Relaxed structures: amorphous Hf53Al47 oxynitride with 23% N

A learned potential made each cell by melting and quenching, and DFT then relaxed it at 0 K.

A cell of the glass, with its volume free (Al18Hf20N14O46), relaxed in r2SCAN+rVV10:
98
Lattice="10.4608 0 0 0 10.4608 0 0 0 10.4608" pbc="T T T"
O 3.618 2.175 0.142
O 0.655 7.476 0.094
N 1.992 9.907 0.316
Hf 4.213 5.755 0.414
Hf 8.362 2.563 0.85
O 3.187 7.452 0.757
O 10.05 4.092 0.852
O 2.442 4.421 0.853
Al 3.27 0.586 0.983
N 9.935 1.062 1.237
N 5.946 6.808 1.169
O 7.447 9.941 1.185
O 7.428 4.255 1.343
O 4.946 10.448 1.252
Al 7.701 5.981 1.397
Al 3.374 3.15 1.667
O 4.749 4.2 1.935
Hf 1.465 8.178 1.889
Al 9.018 10.117 1.974
N 2.565 1.681 2.433
O 6.994 1.888 2.37
Al 0.711 1.609 2.521
O 9.044 6.137 2.529
Hf 0.261 5.024 2.631
O 10.063 8.848 2.565
Hf 6.254 10.43 2.816
N 1.593 6.499 3.015
Al 5.615 6.971 2.958
Hf 6.294 3.68 3.151
N 2.787 9.114 3.2
O 10.381 2.945 3.412
O 6.079 8.553 3.599
N 6.73 5.656 3.743
O 8.383 10.419 3.667
O 0.631 0.537 3.992
O 4.291 6.526 4.033
Hf 2.818 0.388 4.185
O 4.952 0.753 4.199
Al 8.467 6.067 4.324
Al 9.624 9.042 4.367
O 10.114 5.298 4.571
Hf 2.556 7.559 4.585
N 4.983 3.615 4.682
O 7.771 2.463 4.827
O 8.374 7.811 4.787
Hf 9.593 1.644 4.938
O 0.614 8.26 5.118
Al 5.347 5.511 5.153
Al 6.714 8.294 5.261
Hf 6.338 1.335 5.716
O 2.343 1.857 5.814
O 2.791 9.56 5.858
O 8.192 5.21 5.961
O 9.524 10.156 5.986
Hf 3.591 3.501 6.124
O 5.992 6.962 6.204
N 6.449 9.814 6.181
O 1.847 4.723 6.309
O 3.197 6.903 6.433
Hf 10.239 4.733 6.486
N 10.115 2.673 6.753
O 4.9 1.886 6.928
O 4.797 5.016 6.896
Hf 0.768 9.28 6.894
O 7.65 1.257 7.399
Hf 3.797 0.008 7.467
Al 1.484 2.052 7.495
Al 2.159 5.974 7.648
Al 4.602 6.912 7.577
Hf 7.36 5.683 7.68
O 8.223 7.642 7.674
Hf 7.961 9.683 7.687
Al 8.455 2.723 7.857
N 1.062 7.488 7.886
N 1.81 0.259 8.041
O 3.072 2.844 8.059
O 6.945 3.676 8.096
O 4.031 8.667 8.233
N 9.338 5.212 8.372
N 9.839 9.559 8.747
Hf 5.309 2.6 8.927
O 1.407 4.775 8.859
O 3.368 6.385 8.938
O 5.903 6.635 8.862
O 4.88 0.567 9.092
Hf 9.788 7.323 9.059
O 6.771 9.253 9.336
O 1.069 2.442 9.402
O 9.118 2.623 9.44
Hf 2.405 8.197 9.509
Al 2.596 3.554 9.642
Al 10.368 4.019 9.557
O 4.469 4.238 9.615
Hf 0.493 0.474 9.833
Al 6.644 7.652 10.101
O 6.748 1.816 10.192
Al 6.151 0.127 10.346
O 8.234 6.926 10.425

A cell of the glass, with its volume free (Al18Hf21N14O48), relaxed in r2SCAN+rVV10:
101
Lattice="10.531 0 0 0 10.531 0 0 0 10.531" pbc="T T T"
O 0.99 4.368 0.218
N 3.594 3.82 0.31
N 7.921 8.664 0.42
O 5.44 9.876 0.38
O 3.154 0.955 0.838
Al 4.885 0.871 1.049
Hf 1.929 2.622 0.959
O 2.964 6.242 1.228
Hf 8.961 10.193 1.155
N 8.684 3.621 1.309
N 6.127 6.014 1.42
O 9.234 6.187 1.614
Hf 6.285 8.254 1.56
Al 2.864 7.934 1.663
O 7.699 1.228 1.765
N 0.332 1.379 1.784
O 1.793 9.31 1.919
Hf 4.318 4.777 2.059
Hf 7.465 4.861 2.513
O 4.328 8.458 2.526
O 2.557 3.623 2.679
O 5.184 0.716 2.75
O 9.803 9.479 2.787
Hf 9.633 2.59 3.045
N 5.758 3.648 2.997
Al 10.195 6.365 3.046
Hf 0.989 0.023 3.221
O 1.383 6.706 3.343
N 7.16 8.819 3.256
Hf 6.627 1.683 3.781
N 10.307 4.571 3.79
O 2.814 0.643 3.927
O 7.986 3.324 4.022
O 3.98 5.604 4.006
O 8.622 0.984 4.147
Hf 4.371 9.766 4.125
Hf 1.843 4.734 4.182
N 7.275 5.772 4.382
O 9.598 7.389 4.372
O 0.57 1.86 4.507
Al 6.925 7.522 4.496
Hf 8.766 9.531 4.614
O 0.279 9.759 5.048
Hf 5.733 4.494 5.091
O 5.28 7.832 5.149
N 2.836 8.569 5.067
O 5.979 0.132 5.16
Hf 0.962 7.773 5.238
Al 2.339 1.603 5.372
Al 3.7 6.865 5.365
O 5.688 2.533 5.487
O 2.791 3.349 5.539
Hf 8.948 4.861 5.453
N 1.986 5.963 5.92
O 7.62 8.391 5.94
Al 10.181 1.447 6.045
O 3.572 0.333 6.242
O 9.368 2.973 6.446
O 4.486 5.413 6.504
O 9.003 0.227 6.615
O 7.222 4.373 6.583
O 1.268 1.334 6.842
Al 5.952 8.389 6.769
Hf 5.315 1.141 6.917
Al 2.77 9.272 6.935
Al 2.85 4.578 6.979
N 9.639 6.027 6.97
O 1.277 8.224 7.28
O 4.165 8.047 7.41
O 6.439 6.854 7.541
Al 8.04 3.206 7.592
O 1.391 3.929 7.823
Al 8.199 6.85 7.756
Hf 0.98 6.308 7.903
N 6.009 9.9 7.884
O 7.007 1.847 8.039
O 3.869 2.502 8.109
Al 1.917 2.294 8.181
Al 4.759 6.229 8.173
Hf 8.022 10.279 8.243
O 8.799 8.427 8.362
N 2.979 5.755 8.61
O 2.859 10.079 8.605
O 5.689 4.724 9.128
O 8.657 3.613 9.201
Hf 4.527 9.054 9.317
Al 4.686 3.304 9.522
O 8.13 6.228 9.564
O 1.389 1.643 9.696
O 0.112 6.681 9.736
O 5.287 7.257 9.724
O 8.692 0.772 9.849
Al 9.339 7.932 10.012
Al 6.451 5.992 10.132
Al 2.549 5.275 10.324
O 10.45 9.361 10.408
Hf 1.744 10.184 10.421
O 5.659 2.111 10.502
Hf 7.689 2.328 10.526
Hf 9.607 4.947 10.497
O 2.97 8.536 10.504

A cell of the glass, with its volume free (Al18Hf20N14O46), relaxed in r2SCAN+rVV10:
98
Lattice="10.3919 0 0 0 10.3919 0 0 0 10.3919" pbc="T T T"
N 8.348 4.168 0.124
O 5.55 8.358 0.081
O 9.02 1.079 0.436
N 5.998 0.749 0.576
O 3.916 3.404 0.68
N 5.679 5.833 0.867
N 2.96 8.187 0.905
O 2.728 5.537 1.069
N 8.282 8.705 1.105
N 2.999 0.558 1.174
Al 1.67 6.946 1.337
O 1.356 2.902 1.429
O 6.969 2.731 1.701
O 10.287 5.14 1.755
Al 9.114 10.264 1.795
Hf 6.621 7.702 1.859
Al 3.604 9.43 2.096
Hf 8.18 4.196 2.245
Al 1.68 1.308 2.264
Hf 4.331 4.633 2.322
Hf 6.151 1.115 2.62
O 5.308 9.29 2.623
N 7.962 6.199 2.733
N 0.312 0.178 2.807
Al 0.749 3.782 2.83
O 1.21 7.397 2.941
O 4.872 2.767 3.03
O 9.535 3.003 3.132
N 8.042 0.453 3.289
O 5.124 6.386 3.398
Hf 9.845 6.461 3.579
O 2.752 9.49 3.633
Al 0.938 9.028 3.739
O 1.719 2.269 3.864
N 3.163 4.556 4.014
O 6.944 8.196 3.975
O 9.61 8.413 3.965
O 7.112 4.184 4.213
O 0.563 4.84 4.231
O 4.947 0.644 4.287
Hf 9.662 1.338 4.304
Al 5.566 9.322 4.547
Al 8.24 9.376 4.571
Hf 6.943 6.207 4.68
Hf 3.898 2.365 4.769
Hf 3.827 6.327 4.995
O 8.996 6.152 5.348
Al 1.744 4.31 5.386
Al 3.032 9.525 5.429
O 1.403 8.852 5.548
O 6.846 9.951 5.608
N 4.454 8.356 5.732
Al 6.991 3.504 5.812
N 9.434 10.289 5.824
O 8.194 2.204 5.919
O 2.981 0.813 5.998
N 5.264 5.518 6.035
O 5.403 2.85 6.179
O 2.113 5.868 6.298
O 2.941 3.396 6.382
O 0.498 3.037 6.475
O 7.234 7.219 6.506
Al 0.194 9.26 6.806
Al 9.237 3.096 7.117
O 8.108 4.486 7.073
Al 8.675 6.412 7.143
Hf 7.714 0.281 7.21
Al 5.686 7.732 7.16
Hf 1.965 1.821 7.432
O 10.294 7.533 7.449
Hf 4.563 4.265 7.586
O 1.187 10.315 7.91
O 6.414 9.094 8.047
Hf 1.515 6.396 8.125
O 9.013 1.967 8.429
O 5.382 6.451 8.468
O 9.091 9.792 8.474
O 6.544 1.112 8.627
O 3.39 2.66 8.676
O 2.719 7.843 8.686
O 5.977 3.688 8.933
O 3.144 5.227 8.884
O 0.594 4.775 9.106
N 8.534 6.49 9.092
O 4.032 10.364 9.073
Al 10.116 0.786 9.37
O 1.136 1.975 9.356
Al 5.803 9.87 9.491
Hf 6.874 5.357 9.633
Hf 9.285 8.285 9.825
Hf 2.337 9.537 9.832
Hf 7.499 2.204 10.116
Hf 2.124 3.718 10.105
Hf 4.179 6.825 10.164
Hf 4.29 1.588 10.327
Al 9.739 5.392 10.272
O 0.411 9.732 10.331
O 0.471 6.97 10.376

A cell of the glass, with its volume free (Al18Hf20N14O46), relaxed in r2SCAN+rVV10:
98
Lattice="10.6427 0 0 0 10.6427 0 0 0 10.6427" pbc="T T T"
O 8.357 4.873 0.302
Al 1.866 5.895 0.266
O 5.634 8.304 0.372
Hf 9.399 0.314 0.525
Al 7.928 3.231 0.629
N 0.056 9.206 0.595
Hf 4.266 3.513 0.702
O 8.342 7.639 0.754
O 2.764 2.137 0.855
O 0.876 4.554 0.895
Al 5.988 1.137 0.986
Al 7.165 9.006 0.99
O 7.314 0.163 1.378
O 9.094 2.247 1.375
O 6.343 2.891 1.363
N 2.759 9.592 1.507
Al 8.406 6.113 1.577
Hf 3.96 8.018 1.572
O 2.455 6.677 1.733
Al 3.103 0.725 1.914
O 4.832 0.984 2.314
N 4.302 4.629 2.28
O 6.877 5.993 2.434
Hf 0.844 9.575 2.512
Al 0.48 4.716 2.613
O 9.771 5.863 2.639
N 9.744 10.637 2.652
O 6.718 8.855 2.798
O 0.487 3.024 3.051
Hf 6.275 4.219 3.201
O 1.956 0.696 3.282
Al 3.198 5.75 3.338
Hf 9.222 2.003 3.382
O 4.346 7.255 3.424
N 8.184 3.672 3.762
Hf 8.469 9.647 3.898
Al 5.694 1.04 4.022
N 1.367 5.609 3.983
Hf 6.334 7.23 4.066
O 8.411 7.641 4.112
Al 1.303 2.016 4.226
O 0.294 8.619 4.191
N 7.52 0.821 4.388
O 5.343 2.736 4.429
Hf 10.234 6.734 4.61
O 4.787 10.444 4.778
O 3.577 4.951 4.936
O 10.424 1.68 5.007
N 6.329 5.244 5.096
Al 4.942 4.09 5.537
Al 1.915 4.782 5.582
O 2.095 2.77 5.676
Hf 8.336 4.194 5.746
O 5.95 7.955 5.943
O 9.163 9.949 5.868
O 10.604 4.425 6.048
O 8.705 6.131 5.97
Al 8.188 0.795 6.144
O 2.521 9.04 6.33
Hf 4.418 9.457 6.37
O 0.253 7.274 6.461
Hf 0.542 9.377 6.521
O 8.786 2.373 6.732
O 0.723 0.61 7.122
Al 3.201 2.245 7.056
Hf 0.206 2.503 7.066
N 4.625 3.419 7.178
Hf 7.142 6.588 7.201
O 4.012 0.732 7.277
N 2.279 5.355 7.341
O 7.015 0.702 7.501
N 7.35 4.462 7.666
Hf 0.409 5.815 7.909
O 7.851 8.32 7.956
Hf 6.396 2.749 8.311
O 2.098 2.59 8.372
Hf 3.971 4.981 8.395
O 5.326 6.521 8.403
N 5.234 9.394 8.424
O 0.231 8.952 8.495
Al 7.049 9.835 8.464
O 8.96 6.266 8.718
N 10.44 3.906 8.758
Al 4.254 0.209 8.967
Al 8.678 4.485 9.106
Al 4.935 7.927 9.407
O 2.691 10.484 9.522
O 7.932 2.73 9.621
Hf 9.292 8.144 9.585
O 5.354 3.91 9.658
O 0.859 6.776 9.745
O 5.273 1.237 10.019
Hf 1.674 8.95 10.006
N 8.13 9.818 9.954
Hf 1.141 2.954 10.12
O 3.344 7.578 10.14
O 0.14 1.323 10.188
O 2.953 4.67 10.166

A cell of the glass, with its volume free (Al18Hf21N14O48), relaxed in r2SCAN+rVV10:
101
Lattice="10.5902 0 0 0 10.5902 0 0 0 10.5902" pbc="T T T"
O 1.538 7.331 0.021
O 9.33 7.91 0.224
Hf 7.167 8.958 0.174
O 5.847 4.809 0.403
O 9.921 1.885 0.483
O 0.827 10.08 0.617
O 4.062 2.217 0.835
Hf 2.667 8.812 0.774
O 6.934 2.558 0.904
O 8.846 10.258 1.115
Al 1.702 4.139 1.509
N 3.415 4.869 1.539
Al 10.062 8.962 1.512
Al 0.247 1.012 1.722
N 6.871 7.73 1.668
O 4.167 7.868 1.701
O 0.559 5.466 1.845
O 6.2 10.344 1.85
Hf 5.324 3.581 2.04
Hf 7.608 1.135 2.167
Al 3.118 1.594 2.23
O 2.992 10.394 2.257
N 1.421 2.345 2.409
O 9.676 7.758 2.829
O 1.868 7.951 2.834
Al 7.988 7.117 2.907
O 9.534 1.532 3.028
Hf 3.284 6.349 3.048
Hf 5.637 8.701 2.959
O 0.295 10.091 2.998
O 8.596 5.485 3.108
O 4.073 2.534 3.364
N 6.799 2.579 3.46
Al 1.974 9.596 3.527
O 5.036 5.147 3.656
Hf 0.012 5.991 3.663
Al 0.272 2.322 4.04
O 7.868 10.463 4.047
N 6.928 7.598 4.307
Al 9.628 10.472 4.269
Hf 8.15 3.923 4.356
N 2.164 5.21 4.35
N 10.25 3.964 4.529
O 4.316 7.58 4.469
O 5.478 9.898 4.811
Hf 3.776 3.885 4.926
Hf 6.486 1.218 5.144
Al 5.71 6.364 5.188
N 2.54 10.083 5.189
O 9.59 9.034 5.407
N 10.494 0.993 5.462
O 7.112 5.177 5.528
O 10.584 6.349 5.708
Hf 7.509 8.934 5.732
Al 4.012 8.966 5.691
O 2.298 2.883 5.931
N 5.005 2.303 6.014
N 7.858 2.686 6.019
Hf 0.927 4.49 6.17
Al 0.986 10.218 6.26
N 4.685 5.079 6.408
Hf 3.366 1.132 6.625
O 5.98 7.546 6.783
Al 10.102 7.664 6.751
N 7.383 0.216 6.892
Hf 6.29 3.797 6.914
O 3.33 7.937 7.029
Hf 9.147 1.544 7.06
O 8.436 7.682 7.129
O 0.784 8.75 7.248
O 4.645 10.049 7.166
O 10.588 3.237 7.511
O 2.019 5.539 7.532
O 1.712 0.572 7.564
Al 3.702 5.314 7.929
Al 7.216 6.766 7.888
O 7.14 5.097 8.321
Hf 5.951 0.638 8.458
O 4.009 1.424 8.537
O 10.544 6.699 8.525
Hf 1.889 7.459 8.451
Hf 4.826 8.297 8.458
O 6.236 2.675 8.656
O 10.161 0.315 8.796
O 8.693 2.361 9.002
O 3.809 4.081 9.24
Al 1.314 0.133 9.255
N 3.873 6.671 9.266
O 6.705 7.68 9.259
O 2.557 9.358 9.394
Hf 0.054 3.082 9.526
O 7.417 0.237 9.775
Al 3.409 2.453 9.788
O 5.279 9.688 9.831
O 1.734 1.815 9.869
Hf 7.351 3.805 9.941
Al 9.014 0.784 10.025
O 9.202 4.595 10.233
O 1.226 4.415 10.355
Al 4.189 5.356 10.529
Hf 10.389 6.233 10.487

A cell of the glass, with its volume free (Al18Hf20N14O46), relaxed in r2SCAN+rVV10:
98
Lattice="10.5722 0 0 0 10.5722 0 0 0 10.5722" pbc="T T T"
N 8.265 10.167 0.432
O 1.043 8.64 0.552
O 3.542 9.787 0.6
O 1.946 1.316 0.833
N 8.983 7.242 0.759
O 10.042 1.431 0.861
Hf 8.054 3.603 0.973
Al 10.158 5.888 1.005
O 6.362 7.744 0.984
O 2.408 3.846 1.086
Al 6.533 9.556 1.123
Al 5.655 6.116 1.15
O 7.199 5.351 1.545
Hf 2.422 5.777 1.53
N 9.857 4.186 1.623
Hf 0.728 2.755 1.839
Hf 3.529 0.754 2.05
O 7.571 1.963 2.114
O 4.454 5.376 2.073
Al 7.799 7.353 2.233
Hf 8.923 0.398 2.344
O 0.626 6.461 2.32
O 4.823 2.391 2.42
O 3.062 7.578 2.444
O 5.597 10.5 2.405
O 7.771 9.107 2.692
Hf 1.378 8.708 2.771
Al 6.245 1.492 3.212
O 10.46 10.047 3.239
O 2.301 2.299 3.286
N 2.531 10.239 3.402
O 10.11 1.98 3.451
O 2.644 5.192 3.611
O 8.647 6.593 3.6
O 6.173 7.258 3.571
Hf 3.941 3.567 3.798
Al 10.353 6.265 3.895
Hf 4.156 6.676 3.928
O 7.955 3.882 4.081
O 7.605 0.502 4.316
Hf 1.183 0.904 4.539
N 0.657 7.685 4.6
Hf 6.806 9.092 4.597
O 5.465 2.06 4.699
Al 9.532 3.224 4.658
Hf 7.173 5.521 4.698
O 10.421 4.812 4.84
N 5.108 5.039 4.91
O 0.741 2.643 5.545
N 3.403 7.747 5.473
Al 10.293 8.797 5.709
O 3.459 3.079 5.841
N 8.469 8.886 5.787
O 5.361 10.018 5.816
Al 1.772 7.143 6.014
N 0.007 0.022 6.092
O 2.624 0.414 6.098
Hf 4.437 1.243 6.145
O 8.723 2.58 6.189
Al 0.89 4.23 6.212
O 6.276 7.697 6.203
Hf 8.608 0.536 6.253
O 2.147 5.445 6.492
N 8.016 5.717 6.566
Hf 4.253 4.668 6.803
Hf 4.503 8.354 6.936
Al 7.902 7.543 6.97
O 0.825 8.236 7.115
O 6.089 3.822 7.646
Hf 8.184 4.032 7.568
O 10.405 4.302 7.625
Hf 1.484 10.191 7.612
O 4.438 6.503 7.794
O 5.05 1.386 8.02
O 7.989 0.545 8.072
N 3.186 9.114 8.521
N 8.39 7.902 8.708
O 2.237 1.135 8.875
N 3.733 4.042 8.904
Al 5.353 2.9 9.087
O 0.101 10.371 9.151
Al 0.005 4.453 9.35
Al 4.136 5.77 9.341
Hf 4.098 0.221 9.476
N 8.681 4.633 9.618
Al 7.388 0.671 9.694
O 6.964 2.423 9.937
O 0.835 2.971 9.861
Hf 7.71 6.448 9.903
O 5.752 5.72 10.014
Al 0.736 1.168 10.079
Al 2.728 2.954 10.066
Hf 9.572 8.878 10.103
O 5.947 10.233 10.073
O 0.809 5.697 10.326
Al 2.651 8.491 10.314
O 4.259 2.019 10.415
O 3.294 6.822 10.47
